Relaxed structures: Pm-3m TmTl(100) on Pmna PdP2O6(210)

9 cells of TmTl(100) on 2 of PdP2O6(210), with [012] along [001]; the film is strained by +4.8% and −1.5% in the plane and −3.2% along its normal. The learned potential PET-MAD placed the film on the substrate, for up to three pairs of terminations. DFT then relaxed up to 6 Å on each side of the interface, with the rest of the substrate held and the rest of the film rigid, and the same atoms of each slab alone.

The interface (120 O, 40 P, 20 Pd, 36 Tl and 36 Tm atoms), relaxed in r2SCAN+rVV10:
252
Lattice="-8.2961 0 0 -4.148 -15.3867 0 0 0 46.08" pbc="T T F"
O -8.799 -15.212 6.913
O -4.651 -15.212 6.913
O -9.866 -7.522 6.916
O -5.717 -7.522 6.916
O -11.234 -13.688 8.088
O -7.086 -13.688 8.088
O -7.423 -5.99 8.093
O -3.275 -5.99 8.093
P -12.274 -14.915 8.167
P -8.126 -14.915 8.167
P -6.387 -7.223 8.172
P -2.239 -7.223 8.172
O -9.571 -11.931 8.686
O -5.423 -11.931 8.686
O -9.089 -4.24 8.703
O -4.941 -4.24 8.703
Pd -10.464 -10.114 8.764
Pd -6.316 -10.114 8.764
Pd -8.19 -2.426 8.771
Pd -4.042 -2.426 8.771
O -7.164 -8.331 8.896
O -3.015 -8.331 8.896
O -7.348 -0.639 8.887
O -3.2 -0.639 8.887
P -10.219 -13.194 9.203
P -6.071 -13.194 9.203
P -8.438 -5.505 9.21
P -4.29 -5.505 9.21
O -9.134 -14.327 9.31
O -4.986 -14.327 9.31
O -9.522 -6.639 9.312
O -5.374 -6.639 9.312
O -10.983 -13.12 10.502
O -6.835 -13.12 10.502
O -9.578 -9.727 10.545
O -5.43 -9.727 10.545
O -7.673 -5.437 10.509
O -3.525 -5.437 10.509
O -4.939 -2.026 10.542
O -0.791 -2.026 10.542
P -10.373 -9.711 11.82
P -6.225 -9.711 11.82
O -7.256 -8.502 11.814
O -3.108 -8.502 11.814
P -8.295 -2.017 11.82
P -4.146 -2.017 11.82
O -7.263 -0.81 11.814
O -3.115 -0.81 11.814
O -11.14 -10.922 12.249
O -6.992 -10.922 12.249
O -7.526 -3.228 12.241
O -3.378 -3.228 12.241
Pd -10.324 -12.74 12.344
Pd -6.176 -12.74 12.344
Pd -8.338 -5.049 12.346
Pd -4.189 -5.049 12.346
O -9.603 -14.596 12.526
O -5.455 -14.596 12.526
O -9.063 -6.903 12.526
O -4.915 -6.903 12.526
O -9.333 -9.317 12.962
O -5.185 -9.317 12.962
P -8.296 -8.111 12.956
P -4.148 -8.111 12.956
O -5.185 -1.624 12.962
O -1.037 -1.624 12.962
P -6.222 -0.417 12.956
P -2.074 -0.417 12.956
O -9.603 -12.28 14.171
O -5.455 -12.28 14.171
O -7.529 -8.12 14.239
O -3.381 -8.12 14.239
O -9.064 -4.587 14.171
O -4.915 -4.587 14.171
O -6.989 -0.427 14.239
O -2.842 -0.427 14.239
O -7.259 -11.083 15.448
O -3.111 -11.083 15.448
O -7.259 -3.39 15.448
O -3.111 -3.39 15.448
P -10.37 -12.289 15.453
P -6.222 -12.289 15.453
P -8.296 -4.596 15.453
P -4.148 -4.596 15.453
O -11.137 -13.497 15.884
O -6.989 -13.497 15.884
O -7.529 -5.804 15.884
O -3.381 -5.804 15.884
Pd -10.37 -15.337 16.021
Pd -6.222 -15.337 16.021
Pd -8.296 -7.644 16.021
Pd -4.148 -7.644 16.021
O -9.064 -9.484 16.158
O -4.915 -9.484 16.158
O -5.455 -1.79 16.158
O -1.307 -1.79 16.158
O -9.333 -11.898 16.595
O -5.185 -11.898 16.595
P -8.296 -10.692 16.589
P -4.148 -10.692 16.589
O -9.333 -4.204 16.595
O -5.185 -4.204 16.595
P -6.222 -2.998 16.589
P -2.074 -2.998 16.589
O -9.603 -14.861 17.804
O -5.455 -14.861 17.804
O -9.063 -7.168 17.804
O -4.915 -7.168 17.804
O -7.529 -10.701 17.871
O -3.381 -10.701 17.871
O -6.989 -3.008 17.871
O -2.841 -3.008 17.871
P -10.37 -14.87 19.086
P -6.222 -14.87 19.086
O -11.407 -13.664 19.08
O -7.259 -13.664 19.08
P -8.296 -7.177 19.086
P -4.148 -7.177 19.086
O -7.259 -5.971 19.08
O -3.111 -5.971 19.08
O -5.055 -12.056 19.432
Pd -4.271 -10.189 19.514
O -7.558 -8.414 19.533
O -3.387 -8.411 19.517
Pd -8.352 -10.252 19.619
O -6.974 -0.688 19.557
O -2.846 -0.678 19.553
O -9.087 -12.092 19.749
Pd -6.326 -2.61 19.683
Pd -2.199 -2.582 19.692
O -5.498 -4.399 19.802
O -1.372 -4.374 19.844
P -4.244 -13.138 20.094
O -5.182 -14.434 20.219
P -8.271 -13.249 20.237
O -9.331 -6.802 20.239
O -5.183 -6.823 20.235
O -9.325 -14.46 20.28
P -6.254 -5.613 20.304
P -2.121 -5.605 20.321
O -5.123 -9.654 21.261
O -9.236 -9.988 21.447
O -7.491 -13.113 21.523
O -3.866 -12.777 21.504
O -6.905 -5.653 21.616
O -2.806 -5.65 21.614
O -5.881 -2.344 21.634
O -1.772 -2.15 21.619
P -4.535 -9.202 22.544
O -7.585 -0.669 22.492
O -3.073 -8.593 22.57
O -7.624 -8.444 22.571
P -8.465 -9.799 22.685
O -3.56 -0.658 22.715
Tm -5.788 -12.303 22.837
P -6.702 -2.004 22.807
P -2.509 -1.928 22.874
O -5.247 -14.371 23.081
O -5.294 -7.89 23.067
O -7.587 -10.855 23.315
O -4.663 -10.35 23.54
O -7.568 -2.879 23.645
P -0.34 -0.146 23.556
P -6.724 -7.882 23.729
O -3.186 -2.989 23.666
O -9.451 -9.394 23.899
O -5.614 -1.516 23.927
O -1.386 -1.3 23.881
P -4.512 -0.355 23.949
O -9.331 -14.427 24.038
P -2.32 -8.269 23.961
O -9.966 -6.936 24
O -7.128 -6.556 24.255
O -6.634 -8.836 24.933
O -7.883 -0.072 24.881
Pd -10.183 -11.654 24.96
O -3.226 -8.635 25.087
Pd -4.072 -5.655 25.069
Pd -6.738 -4.457 25.243
O -3.709 -0.786 25.163
Tm -9.55 -5.57 25.699
Tm -4.217 -3.091 25.659
Tm -4.183 -10.51 25.768
Tm -7.735 -10.618 25.878
Tm -10.739 -13.944 25.965
Pd -5.801 -12.637 25.992
Tm -7.799 -2.129 26.01
Tm -6.266 -6.901 26.424
Tm -6.654 -15.228 26.669
Tl -8.926 -7.861 27.805
Tl -3.667 -5.925 27.836
Tl -1.968 -2.813 27.758
Tl -10.399 -11.204 27.89
Tl -5.415 -0.941 27.917
Tl -7.031 -4.375 28.004
Tl -7.683 -12.856 28.146
Tl -5.735 -9.333 28.228
Tl -4.236 -14.736 28.298
Tm -4.876 -11.995 29.453
Tm -3.097 -8.603 29.636
Tm -4.451 -3.434 29.714
Tm -8.199 -10.241 29.845
Tm -9.59 -5.269 29.751
Tm -7.829 -1.946 29.825
Tm -10.034 -13.74 29.854
Tm -6.247 -6.748 29.873
Tm -2.745 -0.167 29.91
Tl -4.276 -14.595 31.613
Tl -7.502 -12.885 31.613
Tl -10.728 -11.176 31.613
Tl -5.658 -9.466 31.613
Tl -8.885 -7.756 31.613
Tl -3.815 -6.047 31.613
Tl -7.041 -4.337 31.613
Tl -1.971 -2.628 31.613
Tl -5.198 -0.918 31.613
Tm -10.037 -13.74 33.408
Tm -4.967 -12.031 33.408
Tm -8.193 -10.321 33.408
Tm -3.124 -8.611 33.408
Tm -6.35 -6.902 33.408
Tm -9.576 -5.192 33.408
Tm -4.506 -3.482 33.408
Tm -7.732 -1.773 33.408
Tm -2.663 -0.063 33.408
Tl -4.273 -14.593 35.313
Tl -7.5 -12.883 35.313
Tl -10.726 -11.174 35.313
Tl -5.656 -9.464 35.313
Tl -8.882 -7.754 35.313
Tl -3.812 -6.045 35.313
Tl -7.039 -4.335 35.313
Tl -1.969 -2.625 35.313
Tl -5.195 -0.916 35.313
Tm -10.038 -13.741 37.137
Tm -4.968 -12.032 37.137
Tm -8.195 -10.322 37.137
Tm -3.125 -8.613 37.137
Tm -6.351 -6.903 37.137
Tm -9.577 -5.193 37.137
Tm -4.508 -3.484 37.137
Tm -7.734 -1.774 37.137
Tm -2.664 -0.064 37.137
Tl -4.274 -14.599 38.841
Tl -7.5 -12.89 38.841
Tl -10.727 -11.18 38.841
Tl -5.657 -9.47 38.841
Tl -8.883 -7.761 38.841
Tl -3.813 -6.051 38.841
Tl -7.04 -4.342 38.841
Tl -1.97 -2.632 38.841
Tl -5.196 -0.922 38.841

The strained slab of Pm-3m TmTl(100) alone (36 Tl and 36 Tm atoms), relaxed in r2SCAN+rVV10:
72
Lattice="-8.2961 0 0 -4.148 -15.3867 0 0 0 25.92" pbc="T T F"
Tm -10.099 -13.691 6.766
Tm -5.031 -11.984 6.765
Tm -8.258 -10.273 6.766
Tm -3.189 -8.557 6.766
Tm -6.416 -6.844 6.765
Tm -9.644 -5.135 6.766
Tm -4.575 -3.429 6.766
Tm -7.8 -1.722 6.766
Tm -2.725 -0.014 6.766
Tl -4.339 -14.543 8.42
Tl -7.565 -12.834 8.419
Tl -10.793 -11.124 8.413
Tl -5.724 -9.414 8.409
Tl -8.95 -7.704 8.411
Tl -3.881 -5.995 8.418
Tl -7.108 -4.285 8.424
Tl -2.038 -2.576 8.424
Tl -5.263 -0.866 8.419
Tm -10.102 -13.685 10.305
Tm -5.032 -11.975 10.304
Tm -8.258 -10.267 10.304
Tm -3.188 -8.56 10.303
Tm -6.415 -6.853 10.304
Tm -9.641 -5.143 10.305
Tm -4.572 -3.431 10.306
Tm -7.797 -1.719 10.305
Tm -2.728 -0.01 10.306
Tl -4.34 -14.542 12.127
Tl -7.567 -12.833 12.127
Tl -10.793 -11.123 12.127
Tl -5.723 -9.413 12.127
Tl -8.949 -7.704 12.127
Tl -3.88 -5.994 12.127
Tl -7.106 -4.284 12.127
Tl -2.036 -2.575 12.127
Tl -5.262 -0.865 12.127
Tm -10.102 -13.687 13.923
Tm -5.032 -11.978 13.923
Tm -8.258 -10.268 13.923
Tm -3.188 -8.559 13.923
Tm -6.414 -6.849 13.923
Tm -9.641 -5.139 13.923
Tm -4.571 -3.43 13.923
Tm -7.797 -1.72 13.923
Tm -2.727 -0.01 13.923
Tl -4.338 -14.54 15.827
Tl -7.564 -12.83 15.827
Tl -10.79 -11.121 15.827
Tl -5.721 -9.411 15.827
Tl -8.947 -7.702 15.827
Tl -3.877 -5.992 15.827
Tl -7.103 -4.282 15.827
Tl -2.033 -2.573 15.827
Tl -5.26 -0.863 15.827
Tm -10.103 -13.689 17.651
Tm -5.033 -11.979 17.651
Tm -8.259 -10.269 17.651
Tm -3.189 -8.56 17.651
Tm -6.416 -6.85 17.651
Tm -9.642 -5.14 17.651
Tm -4.572 -3.431 17.651
Tm -7.798 -1.721 17.651
Tm -2.729 -0.011 17.651
Tl -4.339 -14.547 19.355
Tl -7.565 -12.837 19.355
Tl -10.791 -11.127 19.355
Tl -5.722 -9.418 19.355
Tl -8.948 -7.708 19.355
Tl -3.878 -5.998 19.355
Tl -7.104 -4.289 19.355
Tl -2.034 -2.579 19.355
Tl -5.261 -0.869 19.355
